Relaxed point defects in K2ZnO2 (Ibam)

Each is one defect in a periodic cell, named by the atoms that it adds and removes. Nearby atoms may have rearranged, and its site needn't be the most stable one. Unless it was free, the lattice is the bulk crystal's, which may come from another functional.

One O vacancy (K20O19Zn10, charge +2), relaxed in r2SCAN:
49
Lattice="2.9766 -5.2174 8.0578 2.9766 5.2174 8.0578 -8.9297 -5.2174 2.6859" pbc="T T T"
Zn -0.155 -0.224 1.48
K -5.031 -3.602 2.685
K -2.301 -1.641 2.889
Zn 0.056 0.034 4.036
O -7.717 -6.121 5.273
O -1.046 -0.998 5.303
O -4.051 -4.194 5.369
K -0.845 -3.637 5.378
O 1.155 0.997 5.362
K -6.674 -3.583 5.527
K -3.794 -1.579 5.509
Zn -2.99 -5.21 6.734
Zn 0.016 -0.004 6.697
K -6.76 -6.811 8.023
K 0.743 -3.598 8.038
O 1.119 -0.995 8.048
O -1.078 1.008 8.023
O -4.097 -6.21 8.099
O -1.883 -4.225 8.085
K -5.081 -3.612 8.145
K -2.102 -1.597 8.07
O -4.767 -0.908 8.134
K 2.099 1.598 8.065
O 1.934 4.269 8.063
Zn -2.96 -5.232 9.419
Zn -0.006 0.011 9.382
K 2.114 -1.558 10.647
K -5.15 -6.711 10.711
O 1.953 -4.185 10.688
O -1.12 -0.974 10.724
O 1.082 1.011 10.732
K 3.77 1.626 10.737
O -1.907 -6.236 10.78
O -4.107 -4.249 10.775
K -0.816 -3.613 10.75
K -3.731 -1.692 10.758
Zn -2.968 -5.216 12.112
Zn 0.007 -0.015 12.088
K 3.614 -1.663 13.242
K 0.836 -3.642 13.362
K -2.095 -1.591 13.428
O 1.054 -1.023 13.445
O -4.091 -6.197 13.476
O -1.861 -4.218 13.45
O 4.878 1.003 13.496
Zn -2.989 -5.163 14.757
K -0.738 -3.578 15.944
K 2.174 -1.586 16.101
Zn -3.147 -5.465 17.315

One Zn vacancy (K20O20Zn9, charge -2), relaxed in r2SCAN:
49
Lattice="2.9766 -5.2174 8.0578 2.9766 5.2174 8.0578 -8.9297 -5.2174 2.6859" pbc="T T T"
K -1.698 -1.415 2.382
K -5.147 -3.505 2.641
Zn 0.047 -0.014 4.108
K -7.238 -3.808 4.948
K -3.664 -1.625 5.159
O -4.137 -4.204 5.403
O -1.108 -1.05 5.466
O 1.125 0.898 5.571
O -7.74 -6.367 5.677
K -0.664 -3.612 5.654
Zn -2.978 -5.191 6.716
Zn -0.033 -0.134 6.816
K -5.285 -3.616 7.79
O 1.793 4.072 7.76
O -1.817 -4.206 8.03
O -4.842 -1.048 7.961
K 2.178 1.519 7.995
K -6.767 -6.925 8.118
O -4.071 -6.167 8.067
O -1.141 0.964 8.106
O 1.074 -1.087 8.215
K -2.283 -1.624 8.274
K 1.295 -3.806 8.492
Zn -2.961 -5.097 9.369
Zn -0.048 0.01 9.463
O -4.861 -9.237 10.381
K -5.131 -6.68 10.676
O -1.791 -6.117 10.658
O -4.026 -4.122 10.745
O 1.053 1.095 10.748
K -0.802 -3.506 10.791
K 2.16 -1.463 10.816
O -1.179 -0.9 10.836
K 3.777 1.518 10.815
O 1.888 -4.019 11.109
K -4.256 -1.414 11.053
Zn -2.921 -5.201 12.031
Zn -0.011 0.121 12.126
O 4.832 0.903 13.235
O -4.044 -6.301 13.276
O -1.826 -4.248 13.387
K 3.796 -1.709 13.373
K -2.141 -1.603 13.422
O 1.1 -0.948 13.426
K 0.865 -3.635 13.516
Zn -2.94 -5.341 14.673
K -0.858 -3.635 16.031
K 2.147 -1.604 16.127
Zn -3.02 -5.23 17.378

One interstitial O atom (K20O21Zn10, charge -2), loosely relaxed in r2SCAN:
51
Lattice="2.9766 -5.2174 8.0578 2.9766 5.2174 8.0578 -8.9297 -5.2174 2.6859" pbc="T T T"
Zn -0.253 0.13 1.394
K -5.298 -3.636 2.7
K -2.269 -1.659 2.993
Zn 0.113 -0.045 4.147
O -7.949 -6.221 5.301
O -4.178 -4.206 5.348
K -0.94 -3.726 5.256
K -6.846 -3.635 5.393
K -3.845 -1.601 5.474
O -1.066 -1.093 5.457
O 1.38 0.68 5.583
Zn -3.103 -5.234 6.719
Zn 0.034 -0.078 6.781
O 2.244 3.615 7.366
K 0.679 -3.515 7.636
O -4.645 -0.795 7.874
O -2.045 -4.153 7.985
O -1.079 1.046 8.041
K -6.677 -6.934 8.073
O -4.162 -6.217 8.08
K -2.144 -1.578 8.145
K -5.153 -3.427 8.239
O 0.993 -1.062 8.243
K 2.182 1.348 8.17
Zn -2.968 -5.234 9.373
O 0.88 -5.088 9.442
Zn -0.113 0.059 9.459
O -5.041 -9.411 10.713
O -1.991 -6.296 10.736
O -4.067 -4.212 10.738
K -0.683 -3.589 10.654
K 2.167 -1.412 10.66
K 3.779 1.614 10.721
K -5.135 -6.799 10.775
K -4.028 -1.571 10.766
O -1.281 -0.928 10.759
O 1.028 0.993 10.802
O 2.48 -3.661 11.428
Zn -2.932 -5.165 12.048
Zn -0.119 -0.03 12.096
K 3.72 -1.926 13.251
O 4.744 0.949 13.298
O -4.037 -6.199 13.368
O -1.882 -4.133 13.374
K -2.28 -1.558 13.356
O 0.97 -1.004 13.435
K 0.836 -3.637 13.451
Zn -2.986 -5.189 14.715
K -0.734 -3.565 16.051
K 2.467 -1.443 16.107
Zn -3.015 -5.263 17.332

One interstitial Zn atom (K20O20Zn11, charge +2), relaxed in r2SCAN:
51
Lattice="2.9766 -5.2174 8.0578 2.9766 5.2174 8.0578 -8.9297 -5.2174 2.6859" pbc="T T T"
Zn -0.184 0.068 1.34
K -5.215 -3.441 2.596
O 0.941 -0.983 2.579
K -1.969 -1.98 3.011
Zn -0.05 -0.093 4.006
O 0.956 1.039 5.25
K -6.714 -3.7 5.332
K -0.806 -3.823 5.386
K -3.744 -1.579 5.441
O -0.983 -1.156 5.393
O -3.964 -4.168 5.508
Zn -2.962 -5.323 6.73
Zn -0.002 -0.009 6.707
K 0.973 -3.192 7.72
K -6.748 -6.786 8.027
O 1.254 -0.739 8.046
O -1.264 0.775 8.031
K -5.217 -3.703 8.087
K -2.207 -1.744 8.117
K 2.183 1.768 8.115
O -3.952 -6.213 8.156
O -1.425 -4.399 8.182
O -5.051 -1.099 8.188
Zn -2.831 -5.162 9.398
Zn -0.016 -5.214 9.398
Zn -0.03 0.027 9.4
O -1.439 -6.046 10.62
O 1.39 -4.391 10.62
O -5.141 -9.348 10.739
K -5.079 -6.659 10.739
O -3.832 -4.132 10.731
K 2.155 -1.737 10.661
K -3.896 -1.437 10.736
K 3.893 1.528 10.727
O -1.307 -0.728 10.762
O 1.213 0.778 10.761
K -1.019 -3.186 11.063
Zn -2.816 -5.194 12.066
Zn -0.049 0.008 12.095
O -3.917 -6.311 13.278
K 3.712 -1.585 13.311
O 4.819 0.986 13.33
K 0.764 -3.824 13.402
O 0.943 -1.157 13.392
O -1.875 -4.225 13.51
K -2.221 -1.566 13.45
Zn -2.988 -5.323 14.762
K 1.954 -1.987 15.765
K -0.951 -3.694 16.114
O 4.387 -0.828 16.234
Zn -3.172 -5.203 17.462

K in place of one Zn atom (K21O20Zn9, charge -1), loosely relaxed in r2SCAN:
50
Lattice="2.9766 -5.2174 8.0578 2.9766 5.2174 8.0578 -8.9297 -5.2174 2.6859" pbc="T T T"
K 0.005 0.12 1.341
K -5.2 -3.506 2.641
K -2.113 -1.49 2.749
Zn 0.054 -0.042 4.2
K -0.83 -3.646 5.245
O -4.119 -4.189 5.405
K -3.771 -1.596 5.37
O -1.098 -1.072 5.537
K -6.73 -3.687 5.573
O 1.223 0.902 5.573
O -7.656 -6.348 5.785
Zn -2.977 -5.186 6.71
Zn 0.047 -0.082 6.82
O 1.707 4.091 7.642
K 0.782 -3.685 7.855
O -4.848 -1.07 7.894
O -1.829 -4.191 8.015
O -4.007 -6.197 8.082
K -2.173 -1.596 8.056
O -1.094 0.986 8.093
K 2.116 1.58 8.099
K -6.674 -6.94 8.165
K -5.119 -3.645 8.179
O 1.079 -1.083 8.226
Zn -2.892 -5.169 9.383
Zn -0.051 0.022 9.463
O -4.781 -9.255 10.196
K -5.108 -6.735 10.726
O -1.75 -6.13 10.698
O -4.017 -4.144 10.71
K -3.834 -1.488 10.672
K 3.845 1.575 10.696
K -0.745 -3.509 10.789
K 2.139 -1.522 10.756
O -1.218 -0.915 10.786
O 1.051 1.072 10.772
O 1.809 -4.045 11.287
Zn -2.917 -5.193 12.021
Zn -0.075 0.048 12.098
O 4.735 0.903 13.223
O -4.045 -6.302 13.258
K 3.703 -1.724 13.322
O -1.874 -4.233 13.394
O 1.035 -0.982 13.399
K -2.126 -1.625 13.461
K 0.828 -3.636 13.586
Zn -3.016 -5.301 14.666
K -0.818 -3.635 15.958
K 2.132 -1.624 16.081
Zn -3.028 -5.251 17.285

Zn in place of one K atom (K19O20Zn11, charge +1), relaxed in r2SCAN:
50
Lattice="2.9766 -5.2174 8.0578 2.9766 5.2174 8.0578 -8.9297 -5.2174 2.6859" pbc="T T T"
Zn -0.137 0.209 1.353
K -5.16 -3.702 2.727
K -2.136 -1.666 2.666
Zn 0.03 -0.035 3.994
O -7.857 -6.139 5.163
O -4.02 -4.189 5.278
K -0.758 -3.642 5.266
O 1.169 0.992 5.294
K -6.709 -3.685 5.373
K -3.658 -1.583 5.394
O -0.977 -1.033 5.413
Zn -2.96 -5.143 6.685
Zn 0.13 0.02 6.676
O -4.127 -6.247 7.856
K -6.709 -6.794 7.953
K -5.085 -3.567 8.003
O 1.403 -0.982 8.037
O 1.944 4.418 8.003
K 0.624 -3.49 8.099
K -2.111 -1.512 8.096
O -0.852 1.01 8.069
K 2.123 1.695 8.084
O -2.146 -4.173 8.239
O -4.716 -0.738 8.284
Zn -3.159 -5.528 9.391
Zn 0.146 -0.035 9.423
Zn -5.588 -6.717 10.737
O -1.891 -6.335 10.685
K -3.943 -1.681 10.734
O -1.043 -1.034 10.692
K 3.923 1.49 10.718
O -5.3 -8.648 10.788
O -4.569 -5.065 10.816
O 1.744 -4.261 10.846
K -0.956 -3.745 10.766
O 1.237 0.929 10.753
K 2.304 -1.681 10.869
Zn -3.057 -5.639 12.113
Zn 0.073 -0.048 12.07
O -1.966 -4.293 13.259
O 4.85 1.075 13.317
K 0.844 -3.617 13.374
K -2.105 -1.616 13.38
K 3.925 -1.56 13.481
O 1.166 -0.973 13.476
O -3.92 -6.385 13.684
Zn -2.833 -5.169 14.817
K -0.628 -3.512 16.137
K 2.207 -1.502 16.076
Zn -3.024 -4.876 17.464
